Relaxed structures: Fm-3m PtSn2(110) on I-42m Zr3GeO8(101)

3 cells of PtSn2(110) on 3 of Zr3GeO8(101), with [001] along [11-1]; the film is strained by +1.2% and −2.7% in the plane and +0.8% along its normal. The learned potential PET-MAD placed the film on the substrate, for up to three pairs of terminations. DFT then relaxed up to 6 Å on each side of the interface, with the rest of the substrate held and the rest of the film rigid, and the same atoms of each slab alone.

The interface (12 Ge, 96 O, 18 Pt, 36 Sn and 36 Zr atoms), relaxed in r2SCAN+rVV10:
198
Lattice="-2.5044 5.7962 0 -12.5221 -5.7962 0 0 0 44.8" pbc="T T F"
O -11.461 -3.133 6.674
O -8.957 2.664 6.674
O -3.948 2.664 6.674
Ge -10.463 -2.103 7.611
Ge -5.454 -2.103 7.611
Ge -2.949 3.693 7.611
O -10.941 -0.425 7.796
O -5.932 -0.425 7.796
O -0.923 -0.425 7.796
O -13.436 0.328 7.879
O -8.428 0.328 7.879
O -3.419 0.328 7.879
Zr -12.431 -4.327 8.214
O -13.862 -2.368 8.233
O -8.853 -2.368 8.233
Zr -9.926 1.469 8.214
Zr -4.917 1.469 8.214
O -6.348 3.428 8.233
O -11.407 -2.605 9.183
O -6.398 -2.605 9.183
O -3.894 3.191 9.183
Zr -12.541 -0.625 9.343
Zr -7.533 -0.625 9.343
Zr -2.524 -0.625 9.343
O -11.505 1.213 9.64
O -6.496 1.213 9.64
O -1.487 1.213 9.64
O -11.475 -4.995 10.316
O -8.97 0.801 10.316
O -3.962 0.801 10.316
Zr -9.96 -3.103 10.613
Zr -7.456 2.693 10.613
Zr -2.447 2.693 10.613
O -13.468 -1.792 10.958
O -8.459 -1.792 10.958
O -5.955 4.005 10.958
O -11.072 -0.944 11.157
O -6.064 -0.944 11.157
O -3.559 4.852 11.157
Ge -12.535 -5.424 11.676
Ge -10.031 0.372 11.676
Ge -5.022 0.372 11.676
O -11.087 1.692 12.241
O -6.078 1.692 12.241
O -1.069 1.692 12.241
O -11.003 -3.256 12.333
O -8.499 2.541 12.333
O -3.49 2.541 12.333
Zr -12.522 -1.971 12.811
Zr -7.513 -1.971 12.811
Zr -5.009 3.825 12.811
O -13.957 0.002 13.05
O -8.949 0.002 13.05
O -3.94 0.002 13.05
O -11.537 -0.457 13.769
O -6.528 -0.457 13.769
O -1.519 -0.457 13.769
Zr -10.018 -4.329 13.94
Zr -7.513 1.468 13.94
Zr -2.504 1.468 13.94
O -9.032 -2.404 14.111
O -6.528 3.392 14.111
O -1.519 3.392 14.111
O -11.453 -2.863 14.83
O -6.444 -2.863 14.83
O -3.94 2.933 14.83
Zr -10.018 -0.889 15.069
Zr -5.009 -0.889 15.069
Zr -2.504 4.907 15.069
O -13.508 0.395 15.547
O -8.499 0.395 15.547
O -3.49 0.395 15.547
O -11.087 1.243 15.639
O -6.078 1.243 15.639
O -1.069 1.243 15.639
Ge -12.522 -3.246 16.199
Ge -7.513 -3.246 16.199
Ge -5.009 2.55 16.199
O -13.591 -1.94 16.758
O -8.582 -1.94 16.758
O -6.078 3.857 16.758
O -11.003 -1.091 16.85
O -5.994 -1.091 16.85
O -3.49 4.705 16.85
Zr -12.522 0.193 17.328
Zr -7.513 0.193 17.328
Zr -2.504 0.193 17.328
O -11.453 -3.629 17.568
O -8.949 2.167 17.568
O -3.94 2.167 17.568
O -9.032 -4.089 18.287
O -6.528 1.707 18.287
O -1.519 1.707 18.287
Zr -10.018 -2.164 18.457
Zr -5.009 -2.164 18.457
Zr -2.504 3.632 18.457
O -14.041 -0.24 18.628
O -9.032 -0.24 18.628
O -4.023 -0.24 18.628
O -11.479 -0.708 19.327
O -6.486 -0.727 19.296
O -3.978 5.087 19.302
Zr -12.491 -4.505 19.556
Zr -9.978 1.291 19.597
Zr -4.968 1.315 19.566
O -10.99 -3.23 20.073
O -8.454 2.52 20.066
O -3.489 2.603 20.074
O -13.607 -2.379 20.207
O -8.596 -2.398 20.195
O -6.122 3.491 20.256
Ge -12.562 -1.035 20.688
Ge -7.573 -1.021 20.658
Ge -2.559 -0.944 20.677
O -13.683 0.234 21.21
O -8.771 0.156 21.214
O -3.676 0.333 21.208
O -1.11 1.018 21.232
O -6.182 1.08 21.243
O -11.119 1.075 21.34
Zr -10.003 -3.324 21.871
Zr -2.458 2.444 21.928
Zr -7.46 2.609 21.937
O -11.487 -1.496 22.036
O -6.476 -1.518 21.976
O -4.05 4.35 22.076
O -14.04 -1.738 22.944
Zr -10.216 0.097 22.925
Zr -0.165 0.111 22.874
Zr -5.242 0.305 22.886
O -9.104 -1.758 22.969
O -4.094 -1.5 22.982
O -11.393 -3.965 23.204
O -8.918 1.859 23.205
O -3.911 1.976 23.261
O -1.341 1.607 23.621
O -6.312 1.926 23.635
O -11.331 1.597 23.87
Zr -12.553 -2.573 24.047
Zr -7.497 -2.398 23.958
Zr -5.054 3.555 23.978
O -6.449 -0.639 24.276
O -3.486 4.826 24.522
O -11.211 -1.042 24.559
Sn -11.968 1.362 26.001
Sn -6.397 0.047 26.296
Sn -2.414 2.146 26.352
Sn -7.596 2.934 26.541
Pt -12.118 -3.892 26.604
Sn -10.559 -1.591 26.57
Sn -3.508 5.278 26.594
Pt -7.909 -2.253 26.676
Pt -3.71 -0.434 26.66
Sn -13.866 0.34 28.814
Sn -4.323 1.189 28.805
Sn -12.727 -2.624 28.884
Sn -8.423 -0.705 28.881
Pt -11.189 -0.295 28.946
Sn -9.814 2.123 28.872
Pt -2.875 3.655 28.9
Sn -5.607 4.058 28.912
Pt -7.08 1.744 29.023
Pt -12.05 -4.085 31.19
Pt -7.876 -2.153 31.19
Sn -10.605 -1.675 31.19
Pt -3.702 -0.221 31.19
Sn -6.431 0.257 31.19
Sn -11.825 1.236 31.189
Sn -2.257 2.189 31.19
Sn -7.651 3.168 31.189
Sn -3.477 5.1 31.189
Sn -12.66 -2.628 33.49
Sn -8.486 -0.696 33.49
Pt -11.215 -0.22 33.49
Sn -13.944 0.257 33.491
Sn -4.312 1.236 33.49
Pt -7.041 1.712 33.49
Sn -9.77 2.189 33.491
Pt -2.867 3.644 33.49
Sn -5.596 4.121 33.491
Pt -12.048 -4.082 35.722
Pt -7.874 -2.15 35.722
Pt -3.7 -0.218 35.722
Sn -10.601 -1.694 35.801
Sn -6.427 0.238 35.801
Sn -11.826 1.257 35.802
Sn -2.253 2.17 35.801
Sn -7.652 3.189 35.802
Sn -3.478 5.121 35.802
Pt -11.216 -0.219 37.928
Pt -7.042 1.713 37.928
Pt -2.868 3.645 37.928
Sn -12.644 -2.656 38.179
Sn -8.47 -0.724 38.179
Sn -13.96 0.282 38.17
Sn -4.296 1.208 38.179
Sn -9.786 2.214 38.17
Sn -5.612 4.146 38.17

The strained slab of Fm-3m PtSn2(110) alone (18 Pt and 36 Sn atoms), relaxed in r2SCAN+rVV10:
54
Lattice="-2.5044 5.7962 0 -12.5221 -5.7962 0 0 0 25.6" pbc="T T F"
Sn -10.57 -1.674 6.961
Sn -6.395 0.258 6.961
Sn -11.751 1.188 6.963
Sn -2.222 2.19 6.961
Sn -7.576 3.12 6.963
Sn -3.403 5.052 6.963
Pt -11.995 -4.108 7.255
Pt -7.821 -2.176 7.255
Pt -3.647 -0.244 7.255
Sn -12.615 -2.627 9.34
Sn -8.441 -0.695 9.34
Sn -13.879 0.208 9.34
Sn -4.267 1.237 9.34
Sn -9.704 2.141 9.34
Sn -5.53 4.073 9.34
Pt -11.16 -0.243 9.435
Pt -6.985 1.689 9.435
Pt -2.812 3.621 9.435
Pt -11.995 -4.108 11.649
Pt -7.821 -2.175 11.649
Sn -10.55 -1.698 11.65
Pt -3.647 -0.243 11.649
Sn -6.376 0.234 11.65
Sn -11.77 1.213 11.649
Sn -2.202 2.166 11.65
Sn -7.596 3.145 11.649
Sn -3.422 5.077 11.649
Sn -12.605 -2.651 13.95
Sn -8.431 -0.719 13.95
Pt -11.16 -0.243 13.95
Sn -4.257 1.213 13.95
Pt -6.986 1.689 13.95
Pt -2.812 3.621 13.95
Sn -13.889 0.234 13.95
Sn -9.715 2.166 13.95
Sn -5.541 4.098 13.95
Pt -11.993 -4.105 16.182
Pt -7.819 -2.173 16.182
Pt -3.645 -0.241 16.182
Sn -10.546 -1.717 16.261
Sn -6.372 0.215 16.261
Sn -11.771 1.234 16.262
Sn -2.198 2.147 16.261
Sn -7.597 3.166 16.262
Sn -3.423 5.098 16.262
Pt -11.161 -0.242 18.387
Pt -6.987 1.69 18.387
Pt -2.813 3.622 18.387
Sn -12.589 -2.679 18.639
Sn -8.415 -0.747 18.639
Sn -13.905 0.259 18.63
Sn -4.241 1.185 18.639
Sn -9.73 2.191 18.63
Sn -5.556 4.123 18.63

The interface (12 Ge, 96 O, 18 Pt, 36 Sn and 36 Zr atoms), relaxed in r2SCAN+rVV10:
198
Lattice="-2.5044 5.7962 0 -12.5221 -5.7962 0 0 0 44.8" pbc="T T F"
O -11.058 -4.272 6.724
O -8.553 1.524 6.724
O -3.545 1.524 6.724
O -11.574 -0.954 7.057
O -6.565 -0.954 7.057
O -4.061 4.842 7.057
Zr -12.232 -2.787 7.387
Zr -7.223 -2.787 7.387
Zr -4.718 3.009 7.387
O -13.842 -1.387 8.06
O -8.833 -1.387 8.06
O -3.824 -1.387 8.06
Zr -12.566 0.457 8.091
Zr -7.557 0.457 8.091
Zr -2.548 0.457 8.091
O -10.952 1.756 8.554
O -5.943 1.756 8.554
O -0.935 1.756 8.554
O -11.088 -2.951 9.015
O -8.583 2.845 9.015
O -3.574 2.845 9.015
Ge -9.916 -1.658 9.414
Ge -4.907 -1.658 9.414
Ge -2.403 4.138 9.414
O -11.044 -0.433 9.971
O -6.035 -0.433 9.971
O -1.027 -0.433 9.971
O -13.5 0.383 9.981
O -8.491 0.383 9.981
O -3.483 0.383 9.981
Zr -12.533 -4.151 10.493
Zr -10.029 1.646 10.493
Zr -5.02 1.646 10.493
O -13.91 -2.191 10.745
O -8.901 -2.191 10.745
O -6.397 3.605 10.745
O -11.559 -2.633 11.521
O -6.55 -2.633 11.521
O -4.046 3.163 11.521
Zr -12.507 -0.692 11.649
Zr -7.498 -0.692 11.649
Zr -2.49 -0.692 11.649
O -11.539 1.228 11.8
O -6.53 1.228 11.8
O -1.521 1.228 11.8
O -11.453 -5.027 12.525
O -8.949 0.769 12.525
O -3.94 0.769 12.525
Zr -10.018 -3.054 12.765
Zr -7.513 2.743 12.765
Zr -2.504 2.743 12.765
O -13.508 -1.77 13.242
O -8.499 -1.77 13.242
O -5.994 4.027 13.242
O -11.087 -0.921 13.335
O -6.078 -0.921 13.335
O -3.573 4.875 13.335
Ge -12.522 -5.411 13.894
Ge -10.018 0.386 13.894
Ge -5.009 0.386 13.894
O -11.003 -3.256 14.546
O -11.087 1.692 14.453
O -6.078 1.692 14.453
O -1.069 1.692 14.453
O -8.499 2.541 14.546
O -3.49 2.541 14.546
Zr -12.522 -1.971 15.023
Zr -7.513 -1.971 15.023
Zr -5.009 3.825 15.023
O -13.957 0.002 15.263
O -8.949 0.002 15.263
O -3.94 0.002 15.263
O -11.537 -0.457 15.982
O -6.528 -0.457 15.982
O -1.519 -0.457 15.982
Zr -10.018 -4.329 16.153
Zr -7.513 1.468 16.153
Zr -2.504 1.468 16.153
O -9.032 -2.404 16.323
O -6.528 3.392 16.323
O -1.519 3.392 16.323
O -11.453 -2.863 17.042
O -6.444 -2.863 17.042
O -3.94 2.933 17.042
Zr -10.018 -0.889 17.282
Zr -5.009 -0.889 17.282
Zr -2.504 4.907 17.282
O -13.508 0.395 17.759
O -8.499 0.395 17.759
O -3.49 0.395 17.759
O -11.087 1.243 17.852
O -6.078 1.243 17.852
O -1.069 1.243 17.852
Ge -12.522 -3.246 18.411
Ge -7.513 -3.246 18.411
Ge -5.009 2.55 18.411
O -8.591 -1.955 18.971
O -13.591 -1.947 18.976
O -6.082 3.839 18.983
O -11.011 -1.05 19.094
O -6.007 -1.066 19.09
O -3.495 4.742 19.082
Zr -7.533 0.229 19.541
Zr -12.545 0.246 19.553
Zr -2.519 0.245 19.556
O -11.362 -3.64 19.683
O -8.875 2.145 19.695
O -3.853 2.147 19.679
O -8.994 -4.071 20.599
O -6.501 1.706 20.581
O -1.475 1.741 20.577
Zr -10.041 -2.159 20.655
Zr -5.031 -2.172 20.67
Zr -2.526 3.649 20.657
O -9.021 -0.279 20.841
O -4.025 -0.267 20.842
O -14.028 -0.256 20.858
O -3.964 5.09 21.612
O -11.444 -0.713 21.68
O -6.42 -0.732 21.676
Zr -12.585 -4.657 21.922
Zr -10.047 1.113 21.915
Zr -5.062 1.12 21.898
O -3.632 2.523 22.111
O -11.128 -3.242 22.155
O -8.634 2.534 22.161
O -13.851 -2.198 22.605
O -8.818 -2.23 22.606
O -6.299 3.509 22.584
Ge -2.478 -1.128 23.035
Ge -12.521 -1.088 23.063
Ge -7.455 -1.148 23.08
O -8.339 0.343 23.46
O -3.434 0.311 23.481
O -13.377 0.393 23.547
O -10.883 1.261 23.75
O -0.951 1.259 23.679
Zr -10.092 -3.464 23.84
O -5.823 1.237 23.799
Zr -2.652 2.286 23.847
Zr -7.628 2.28 23.901
O -3.923 4.013 24.243
O -11.51 -1.832 24.308
O -6.419 -1.841 24.318
Sn -5.057 0.354 25.703
Sn -10.36 1.087 26.244
Sn -14.489 -0.812 26.4
Sn -13.146 -3.846 26.52
Sn -8.947 -1.833 26.514
Sn -6.14 3.252 26.516
Pt -11.747 -1.341 26.601
Pt -7.695 0.729 26.588
Pt -3.37 2.465 26.6
Sn -6.861 -0.812 28.683
Sn -2.807 0.987 28.744
Sn -11.094 -2.784 28.774
Sn -12.329 0.111 28.752
Sn -8.198 2.079 28.808
Sn -3.935 3.972 28.785
Pt -12.573 -5.208 28.922
Pt -8.37 -3.249 28.888
Pt -4.175 -1.397 28.924
Sn -13.153 -3.764 31.103
Sn -8.979 -1.832 31.103
Pt -11.708 -1.356 31.103
Sn -14.438 -0.878 31.104
Sn -4.805 0.1 31.103
Pt -7.534 0.576 31.103
Sn -10.264 1.054 31.104
Pt -3.36 2.508 31.103
Sn -6.09 2.986 31.104
Pt -12.543 -5.22 33.404
Pt -8.369 -3.288 33.404
Sn -11.099 -2.81 33.404
Pt -4.195 -1.356 33.404
Sn -6.925 -0.878 33.404
Sn -12.319 0.1 33.403
Sn -2.751 1.054 33.404
Sn -8.144 2.033 33.403
Sn -3.97 3.965 33.403
Pt -11.707 -1.353 35.636
Pt -7.533 0.579 35.636
Pt -3.359 2.511 35.636
Sn -13.155 -3.743 35.715
Sn -8.98 -1.811 35.715
Sn -14.434 -0.897 35.715
Sn -4.806 0.121 35.715
Sn -10.26 1.035 35.715
Sn -6.086 2.967 35.715
Pt -12.544 -5.218 37.841
Pt -8.37 -3.286 37.841
Pt -4.196 -1.354 37.841
Sn -11.114 -2.785 38.084
Sn -6.94 -0.853 38.084
Sn -12.303 0.073 38.092
Sn -2.766 1.079 38.084
Sn -8.129 2.005 38.092
Sn -3.955 3.937 38.092

The interface (12 Ge, 96 O, 18 Pt, 36 Sn and 36 Zr atoms), relaxed in r2SCAN+rVV10:
198
Lattice="-2.5044 5.7962 0 -12.5221 -5.7962 0 0 0 44.8" pbc="T T F"
O -14.022 -0.869 6.732
O -9.013 -0.869 6.732
O -4.004 -0.869 6.732
Zr -12.691 0.657 7.319
Zr -7.682 0.657 7.319
Zr -2.673 0.657 7.319
O -10.977 1.69 7.289
O -5.968 1.69 7.289
O -0.959 1.69 7.289
O -10.918 -3.159 7.503
O -8.414 2.637 7.503
O -3.405 2.637 7.503
Ge -10.004 -1.688 7.936
Ge -4.996 -1.688 7.936
Ge -2.491 4.108 7.936
O -11.368 -0.617 8.45
O -6.359 -0.617 8.45
O -1.35 -0.617 8.45
O -13.651 0.505 9.007
O -8.642 0.505 9.007
O -3.633 0.505 9.007
Zr -12.635 -3.873 9.07
Zr -10.13 1.923 9.07
Zr -5.121 1.923 9.07
O -13.947 -2.076 9.341
O -8.938 -2.076 9.341
O -6.434 3.72 9.341
O -11.533 -2.57 10.229
O -6.524 -2.57 10.229
O -4.02 3.226 10.229
Zr -12.533 -0.675 10.451
Zr -7.524 -0.675 10.451
Zr -2.515 -0.675 10.451
O -11.466 1.243 10.474
O -6.457 1.243 10.474
O -1.448 1.243 10.474
O -11.297 -5.012 11.46
Zr -10.052 -3.097 11.539
O -8.793 0.784 11.46
O -3.784 0.784 11.46
Zr -7.547 2.7 11.539
Zr -2.538 2.7 11.539
O -13.508 -1.77 12.015
O -8.499 -1.77 12.015
O -5.994 4.027 12.015
O -11.087 -0.921 12.108
O -6.078 -0.921 12.108
O -3.573 4.875 12.108
Ge -12.522 -5.411 12.667
Ge -10.018 0.386 12.667
Ge -5.009 0.386 12.667
O -11.087 1.692 13.226
O -6.078 1.692 13.226
O -1.069 1.692 13.226
O -11.003 -3.256 13.319
O -8.499 2.541 13.319
O -3.49 2.541 13.319
Zr -12.522 -1.971 13.796
Zr -7.513 -1.971 13.796
Zr -5.009 3.825 13.796
O -13.957 0.002 14.036
O -8.949 0.002 14.036
O -3.94 0.002 14.036
O -11.537 -0.457 14.755
O -6.528 -0.457 14.755
O -1.519 -0.457 14.755
Zr -10.018 -4.329 14.926
Zr -7.513 1.468 14.926
Zr -2.504 1.468 14.926
O -9.032 -2.404 15.096
O -6.528 3.392 15.096
O -1.519 3.392 15.096
O -11.453 -2.863 15.815
O -6.444 -2.863 15.815
O -3.94 2.933 15.815
Zr -10.018 -0.889 16.055
Zr -5.009 -0.889 16.055
Zr -2.504 4.907 16.055
O -13.508 0.395 16.532
O -8.499 0.395 16.532
O -3.49 0.395 16.532
O -11.087 1.243 16.625
O -6.078 1.243 16.625
O -1.069 1.243 16.625
Ge -12.522 -3.246 17.184
Ge -7.513 -3.246 17.184
Ge -5.009 2.55 17.184
O -13.591 -1.94 17.743
O -8.582 -1.94 17.743
O -6.078 3.857 17.743
O -11.003 -1.091 17.836
O -5.994 -1.091 17.836
O -3.49 4.705 17.836
Zr -12.522 0.193 18.314
Zr -7.513 0.193 18.314
Zr -2.504 0.193 18.314
O -11.453 -3.629 18.553
O -8.949 2.167 18.553
O -3.94 2.167 18.553
O -9.028 -4.08 19.275
O -6.519 1.691 19.279
O -1.514 1.69 19.291
Zr -10.022 -2.159 19.422
Zr -4.992 -2.17 19.424
Zr -2.498 3.621 19.438
O -14.06 -0.232 19.578
O -9.049 -0.226 19.581
O -4.039 -0.239 19.571
O -11.441 -0.661 20.324
O -6.412 -0.672 20.355
O -3.911 5.094 20.354
Zr -12.533 -4.535 20.626
Zr -10.027 1.278 20.575
Zr -5.009 1.252 20.617
O -11.003 -3.223 21.037
O -8.496 2.557 21.03
O -13.561 -2.424 21.137
O -8.56 -2.377 21.136
O -3.473 2.529 21.078
O -6.03 3.341 21.114
Ge -12.488 -1.126 21.675
Ge -7.453 -1.122 21.707
Ge -4.948 4.617 21.703
O -3.62 0.082 22.111
O -13.613 0.156 22.126
O -8.589 0.181 22.141
O -5.93 1.117 22.549
O -0.972 1.122 22.516
O -10.937 1.202 22.505
Zr -9.997 -3.227 22.828
Zr -7.517 2.435 22.831
Zr -2.502 2.477 22.907
O -6.338 -1.518 23.012
O -11.321 -1.416 22.959
O -3.831 4.297 23.031
Zr -4.805 -0.2 23.814
Zr -14.861 -0.113 23.836
Zr -9.867 -0.036 23.807
O -6.484 3.812 23.836
O -14.03 -1.921 23.904
O -9.063 -1.817 23.939
O -11.163 -4.123 24.163
O -3.495 1.388 24.345
O -8.535 1.527 24.336
Sn -11.341 -3.305 26.159
Sn -7.247 -0.971 26.499
Sn -12.463 -0.386 26.487
Sn -2.969 0.938 26.46
Sn -8.477 1.95 26.49
Sn -4.293 3.781 26.507
Pt -0.313 0.275 26.63
Pt -8.668 -3.708 26.72
Pt -4.511 -1.345 26.665
Sn -9.287 -2.079 28.776
Sn -0.837 1.858 28.839
Sn -6.352 2.834 28.834
Sn -5.103 -0.05 28.903
Sn -10.502 0.8 28.927
Sn -2.199 4.704 28.873
Pt -12.006 -1.495 29.013
Pt -7.785 0.348 28.992
Pt -3.611 2.304 28.961
Pt -8.632 -3.471 31.196
Sn -11.361 -2.993 31.196
Pt -4.458 -1.539 31.196
Sn -7.187 -1.061 31.196
Sn -12.581 -0.083 31.196
Pt -0.283 0.393 31.196
Sn -3.013 0.871 31.196
Sn -8.407 1.85 31.196
Sn -4.233 3.782 31.196
Sn -9.242 -2.015 33.496
Pt -11.971 -1.539 33.496
Sn -5.067 -0.083 33.496
Pt -7.797 0.393 33.496
Sn -10.526 0.871 33.497
Sn -0.894 1.85 33.496
Pt -3.623 2.325 33.496
Sn -6.352 2.803 33.497
Sn -2.178 4.735 33.497
Pt -8.63 -3.468 35.728
Pt -4.456 -1.536 35.728
Pt -0.282 0.396 35.728
Sn -11.357 -3.012 35.807
Sn -7.183 -1.08 35.807
Sn -12.582 -0.062 35.808
Sn -3.009 0.852 35.807
Sn -8.408 1.87 35.808
Sn -4.234 3.802 35.808
Pt -11.972 -1.537 37.934
Pt -7.798 0.395 37.934
Pt -3.624 2.327 37.934
Sn -9.226 -2.042 38.185
Sn -5.052 -0.11 38.185
Sn -10.541 0.896 38.177
Sn -0.878 1.822 38.185
Sn -6.367 2.828 38.177
Sn -2.193 4.76 38.177
